Relaxed surfaces of Sr4Ir3O10 (P21/c)

Miller indices refer to the conventional cell with roughly a = 7.0 Å, b = 12.8 Å, c = 5.5 Å, beta = 111.8°. A slab's termination, or an adsorbate's site, needn't be the most stable one. Unless it was free, the lattice is the bulk crystal's, which may come from another functional.

A (10-2) slab (24 Ir, 80 O and 32 Sr atoms, net moment 0.7 μB), relaxed in r2SCAN:
136
Lattice="12.8905 0 0 0 12.9281 0 0 0 26.5154" pbc="T T F"
O 1.408 7.032 7.893
O 7.854 12.36 7.893
O 4.699 0.153 8.089
O 11.144 6.311 8.089
O 8.031 9.29 8.312
O 1.586 10.102 8.312
O 2.948 2.443 8.525
O 9.393 4.021 8.525
Ir 4.636 1.907 9.063
Ir 11.081 4.557 9.063
Ir 12.828 6.509 9.124
Ir 6.383 12.883 9.124
Sr 9.364 1.307 9.202
Sr 0.642 2.034 9.234
O 6.808 1.951 9.207
Sr 7.087 4.43 9.234
O 0.363 4.513 9.207
Sr 2.918 5.157 9.202
Ir 1.648 8.473 9.206
Ir 8.093 10.92 9.206
Sr 9.957 8.177 9.343
Sr 5.967 8.416 9.342
O 3.6 8.534 9.287
O 12.426 8.502 9.32
O 5.98 10.89 9.32
O 10.045 10.858 9.287
Sr 12.412 10.976 9.342
Sr 3.512 11.215 9.343
O 11.265 2.779 9.845
O 4.819 3.685 9.845
O 11.482 0.253 10.423
O 5.036 6.211 10.423
O 1.511 6.784 10.412
O 7.958 6.959 10.377
O 1.513 12.434 10.377
O 7.956 12.608 10.412
O 5.089 0.61 10.509
O 11.534 5.854 10.509
O 1.657 9.311 11.032
O 8.102 10.081 11.032
Ir 11.383 1.931 11.671
O 0.651 2.01 11.677
O 9.426 1.969 11.731
O 2.981 4.495 11.731
Ir 4.937 4.533 11.671
O 7.096 4.454 11.677
Ir 0.114 0.028 11.785
Ir 6.559 6.436 11.785
Sr 7.051 1.65 11.916
Sr 0.606 4.814 11.916
Sr 3.467 7.887 11.937
O 6.025 8.412 11.949
O 12.47 10.98 11.949
Sr 9.913 11.505 11.937
Sr 3.199 1.411 12.006
Sr 9.644 5.054 12.006
Sr 12.544 8.298 12.036
Ir 8.158 8.376 11.979
O 10.131 8.471 11.964
O 3.686 10.921 11.964
Ir 1.713 11.016 11.979
Sr 6.098 11.094 12.036
O 5.046 2.848 12.733
O 11.492 3.616 12.733
O 8.045 6.662 13.147
O 1.6 12.73 13.147
O 11.629 0.55 13.206
O 5.184 5.914 13.206
O 1.53 7.014 13.309
O 7.975 12.378 13.309
O 5.114 0.198 13.368
O 11.559 6.266 13.368
O 8.113 9.312 13.782
O 1.668 10.08 13.782
Sr 0.616 1.834 14.479
Ir 5.001 1.912 14.536
Sr 7.061 4.63 14.479
Ir 11.446 4.552 14.536
Sr 9.961 7.875 14.509
Sr 3.515 11.518 14.509
Sr 9.692 1.423 14.578
O 7.135 1.948 14.566
O 3.028 2.007 14.551
O 0.689 4.516 14.566
O 9.474 4.457 14.551
Sr 3.247 5.041 14.578
Sr 6.108 8.114 14.599
Sr 12.554 11.278 14.599
Ir 0.155 6.492 14.73
Ir 6.6 12.9 14.73
Ir 1.777 8.395 14.844
O 3.733 8.433 14.785
O 12.509 8.475 14.839
O 6.063 10.918 14.839
Ir 8.222 10.997 14.844
O 10.178 10.959 14.785
O 11.502 2.847 15.483
O 5.057 3.617 15.483
O 8.07 7.074 16.006
O 1.625 12.318 16.006
O 11.649 0.32 16.104
O 5.201 0.495 16.138
O 11.646 5.969 16.138
O 5.203 6.144 16.104
O 1.678 6.717 16.093
O 8.123 12.675 16.093
O 1.895 9.243 16.67
O 8.34 10.149 16.67
Sr 3.202 1.713 17.172
O 0.734 2.038 17.195
Sr 7.193 1.952 17.173
O 9.56 2.07 17.228
O 3.114 4.394 17.228
O 7.179 4.426 17.195
Sr 0.747 4.512 17.173
Sr 9.647 4.751 17.172
Ir 11.512 2.008 17.309
Ir 5.066 4.456 17.309
Sr 3.796 7.771 17.314
O 6.351 8.416 17.308
Sr 12.517 8.498 17.281
Sr 6.072 10.894 17.281
O 12.796 10.977 17.308
Sr 10.241 11.622 17.314
Ir 0.331 0.045 17.391
Ir 6.777 6.419 17.391
Ir 8.523 8.371 17.453
Ir 2.078 11.021 17.453
O 10.211 8.908 17.99
O 3.766 10.485 17.99
O 5.128 2.826 18.203
O 11.573 3.638 18.203
O 8.46 6.617 18.426
O 2.015 12.775 18.426
O 11.751 0.568 18.623
O 5.306 5.896 18.623

A (13-1) slab (24 Ir, 80 O and 32 Sr atoms, net moment 6.6 μB), relaxed in r2SCAN:
136
Lattice="7.0647 0 0 0.2516 19.9259 0 0 0 29.0033" pbc="T T F"
O 4.83 2.592 7.443
O 3.022 17.079 8.096
O 5.972 4.932 8.165
Ir 4.187 4.278 8.287
Ir 5.086 1.11 8.425
O 2.005 14.398 8.505
O 4.194 19.684 8.62
Sr 0.598 10.067 8.703
O 6.47 8.011 8.841
O 2.704 3.482 8.91
O 4.003 6.137 9.037
O 5.545 11.171 9.113
Sr 1.853 19.131 9.063
O 0.513 16.596 9.346
Ir 2.498 15.963 9.431
O 6.623 0.863 9.472
Sr 6.793 14.217 9.537
Ir 5.873 6.147 9.673
Sr 4.392 9.017 9.717
O 4.288 15.297 9.772
Sr 0.475 3.436 9.875
Sr 5.305 17.768 9.977
O 0.788 5.913 10.065
Sr 3.189 12.917 10.14
O 2.091 8.539 10.223
O 0.945 11.924 10.283
Ir 0.334 7.785 10.664
O 5.424 4.609 10.781
O 2.963 17.553 10.801
O 0.374 18.707 10.908
Ir 6.203 11.393 11.015
O 1.682 1.21 11.17
O 1.798 14.952 11.163
Sr 4.024 2.49 11.26
O 5.472 7.3 11.292
O 5.421 13.28 11.31
Ir 1.057 16.866 11.31
O 6.923 9.554 11.361
Ir 6.763 0.593 11.549
Sr 3.105 6.125 11.505
O 4.307 10.719 11.621
O 6.343 16.319 11.925
O 5.171 19.877 11.873
O 1.933 3.973 12.106
O 6.337 2.508 12.159
O 1.03 7.062 12.426
Sr 4.101 15.468 12.381
Sr 1.912 10.376 12.552
O 2.8 12.769 12.741
Ir 1.138 2.225 12.859
Sr 6.63 5.112 12.872
Ir 4.757 12.238 12.919
Sr 3.022 19.364 12.902
O 6.705 11.685 13.03
O 1.568 17.363 13.13
Sr 0.555 14.14 13.256
Sr 5.452 9.004 13.358
O 0.269 0.518 13.516
O 3.04 1.918 13.549
O 3.286 8.029 13.637
O 4.433 4.495 13.677
Ir 2.625 3.874 14.071
Sr 6.5 18.314 14.107
O 5.224 13.749 14.192
Ir 1.517 7.524 14.269
O 2.642 14.953 14.298
O 4.146 17.362 14.427
O 0.718 9.426 14.476
O 4.075 11.196 14.527
O 0.648 3.26 14.576
O 2.151 5.669 14.705
Ir 3.277 13.098 14.734
O 6.634 6.873 14.811
Sr 5.359 2.308 14.896
Ir 2.169 16.748 14.932
O 0.361 16.127 15.327
O 1.507 12.593 15.366
O 4.273 0.178 15.488
O 1.754 18.704 15.454
Sr 6.407 11.618 15.645
Sr 4.239 6.482 15.748
O 3.225 3.259 15.873
O 5.153 8.936 15.974
Sr 1.772 1.258 16.101
Ir 7.102 8.384 16.084
Sr 5.228 15.51 16.131
Ir 3.655 18.396 16.144
O 1.993 7.853 16.262
Sr 2.881 10.246 16.452
Sr 0.692 5.154 16.622
O 3.763 13.56 16.578
O 5.522 18.114 16.844
O 2.861 16.649 16.897
O 6.687 0.745 17.13
O 5.516 4.303 17.078
O 0.486 9.903 17.382
Ir 4.844 0.103 17.454
Sr 1.689 14.497 17.498
O 4.935 11.068 17.642
Ir 3.737 3.756 17.693
O 6.438 7.341 17.693
O 6.386 13.322 17.711
Sr 0.77 18.132 17.744
O 2.995 5.67 17.84
O 3.111 19.412 17.833
Ir 5.656 9.229 17.988
O 4.419 1.915 18.096
O 1.83 3.069 18.202
O 6.435 16.013 18.222
Ir 4.46 12.837 18.339
O 3.848 8.698 18.72
O 2.702 12.083 18.78
Sr 1.605 7.705 18.864
O 4.006 14.709 18.938
Sr 6.553 2.854 19.026
Sr 4.319 17.186 19.128
O 0.506 5.325 19.231
Sr 0.401 11.605 19.286
Ir 5.986 14.475 19.331
Sr 5.066 6.405 19.467
O 5.235 19.759 19.531
Ir 2.296 4.659 19.572
O 4.28 4.025 19.657
Sr 2.94 1.49 19.94
O 6.313 9.451 19.891
O 0.791 14.485 19.966
O 2.09 17.14 20.094
O 5.388 12.611 20.162
Sr 4.196 10.555 20.301
O 0.599 0.938 20.383
O 2.789 6.224 20.498
Ir 6.773 19.512 20.578
Ir 0.607 16.344 20.716
O 5.886 15.69 20.838
O 1.772 3.543 20.908
O 7.028 18.03 21.56
